Relaxed point defects in Pr2SiCO4N2 (P-1)

Each is one defect in a periodic cell, named by the atoms that it adds and removes. Nearby atoms may have rearranged, and its site needn't be the most stable one. Unless it was free, the lattice is the bulk crystal's, which may come from another functional.

Ca in place of one Pr atom (C8CaN16O32Pr15Si8, charge -1), loosely relaxed in r2SCAN:
80
Lattice="3.7873 6.4888 6.4118 -6.303 -6.5526 6.5525 6.6696 -6.475 6.569" pbc="T T T"
N 1.291 -1.329 2.451
O -1.318 -0.744 4.081
N 0.707 1.286 4.059
C -0.257 -4.421 4.539
O 3.261 -2.402 4.532
C 1.582 2.046 4.506
N 2.473 2.759 4.937
N 0.633 -3.69 4.958
Pr 0.949 -1.176 5.128
Si 4.209 -1.289 5.29
O 3.115 -0.204 5.817
O -1.228 -1.789 6.403
O 5.286 -1.753 6.391
O -3.091 -4.761 6.65
O 3.385 -4.739 6.644
O 0.764 0.084 7.237
O -1.019 -6.42 7.305
O 5.465 -6.392 7.311
Si -0.26 1.275 7.69
Si -2.039 -5.216 7.78
Si 4.444 -5.188 7.758
Pr 3.042 1.158 7.789
Pr 1.202 -5.349 7.945
Pr -5.235 -5.409 7.964
N 3.33 3.676 7.978
N 1.539 -2.827 8.051
O 0.714 2.368 8.423
C 4.222 4.395 8.412
O -1.039 -4.135 8.476
O 5.421 -4.103 8.501
C 2.427 -2.101 8.482
Pr 5.82 -1.705 8.642
Pr -2.462 -8.224 8.736
Pr 4.016 -8.211 8.732
Pr -0.676 -1.771 8.666
O -3.017 -5.829 8.949
N 3.28 -1.332 8.931
O 5.282 0.718 8.881
N 1.47 -7.825 8.981
O 3.484 -5.786 8.963
N 2.675 1.293 10.515
O -1.151 -7.228 10.644
N 0.906 -5.216 10.577
O 0.675 -0.757 10.569
O 7.166 -0.725 10.571
Pr 0.127 1.664 10.816
Pr 6.623 1.706 10.796
Ca -1.61 -4.793 10.865
Pr 4.823 -4.793 10.889
C 1.746 -4.432 11.016
O -1.279 -2.419 11.028
O 5.227 -2.4 11.031
C -0.075 -10.924 11.093
O 3.411 -8.893 11.11
N 2.628 -3.686 11.437
N 0.808 -10.174 11.488
Pr 1.081 -7.638 11.637
Pr 2.921 -1.18 11.595
Pr 9.439 -1.202 11.607
Si -0.295 -1.355 11.772
Si 6.202 -1.317 11.776
Si 4.387 -7.81 11.856
O -1.314 -0.153 12.242
O 5.172 -0.125 12.229
O 3.359 -6.613 12.301
O 0.774 -1.801 12.881
O 7.259 -1.782 12.886
O -1.141 -4.83 13.096
O 5.349 -4.745 13.146
O 0.969 -6.439 13.79
Si -0.074 -5.235 14.209
Pr 3.202 -5.372 14.425
N 3.517 -2.859 14.558
N 1.715 -9.372 14.663
O 0.912 -4.154 14.955
C 4.405 -2.121 14.967
C 2.601 -8.629 15.067
N 3.449 -7.84 15.491
O 5.452 -5.799 15.465
N 2.864 -5.23 17.086

Ca in place of one Pr atom (C8CaN16O32Pr15Si8, charge +1), loosely relaxed in r2SCAN:
80
Lattice="3.7873 6.4888 6.4118 -6.303 -6.5526 6.5525 6.6696 -6.475 6.569" pbc="T T T"
N 1.271 -1.353 2.454
O -1.353 -0.773 4.032
N 0.7 1.258 4.056
C 1.581 2.056 4.431
C -0.256 -4.405 4.654
N 2.478 2.805 4.768
O 3.107 -1.866 4.884
N 0.659 -3.669 4.994
Pr 0.799 -1.137 5.076
Si 4.463 -1.147 5.35
O 3.995 0.374 6.145
O -1.222 -1.768 6.374
O 5.475 -1.803 6.371
O 3.398 -4.719 6.617
O -3.153 -4.791 6.652
O 0.857 0.111 7.195
O -1.045 -6.449 7.321
O 5.449 -6.426 7.284
Si -2.07 -5.236 7.745
Si 4.436 -5.219 7.732
Si -0.242 1.258 7.663
Pr -5.263 -5.44 7.963
Pr 1.187 -5.372 7.959
N 1.526 -2.886 8.142
N 3.369 3.547 8.051
Pr 2.859 1.119 8.224
O -1.07 -4.138 8.416
C 4.234 4.322 8.445
O 5.418 -4.147 8.488
C 2.411 -2.148 8.542
O 0.706 2.329 8.47
Pr -2.5 -8.186 8.743
Pr 4.016 -8.232 8.683
Pr -0.683 -1.785 8.659
Pr 5.837 -1.788 8.674
N 1.48 -7.872 8.943
O 3.464 -5.81 8.929
O 5.215 0.645 8.853
O -3.017 -5.831 8.959
N 3.27 -1.361 8.961
O -1.039 -7.233 10.588
N 0.893 -5.202 10.578
O 0.681 -0.757 10.561
O 7.125 -0.696 10.559
Ca -1.627 -4.707 10.656
N 2.65 1.301 10.696
Pr 0.054 1.652 10.838
Pr 6.58 1.662 10.835
Pr 4.808 -4.805 10.863
C -0.139 -10.864 10.988
O -1.264 -2.435 11.025
O 5.215 -2.42 11.037
O 3.394 -8.913 11.11
C 1.737 -4.45 11.062
N 0.775 -10.158 11.383
N 2.622 -3.745 11.545
Pr 9.424 -1.193 11.544
Pr 1.209 -7.659 11.58
Pr 2.905 -1.242 11.665
Si 4.374 -7.827 11.831
Si -0.303 -1.342 11.759
Si 6.192 -1.336 11.772
O -1.347 -0.142 12.184
O 5.177 -0.133 12.232
O 3.369 -6.614 12.268
O 7.278 -1.817 12.843
O -1.224 -5.139 12.916
O 0.735 -1.776 12.9
O 5.388 -4.754 13.114
O 1 -6.439 13.798
Si -0.1 -5.354 14.248
Pr 3.236 -5.358 14.355
N 3.468 -2.836 14.521
N 1.726 -9.402 14.667
O 0.671 -4.084 14.869
C 4.385 -2.134 14.932
C 2.603 -8.641 15.053
O 5.457 -5.847 15.403
N 3.444 -7.833 15.462
N 2.76 -5.125 16.974
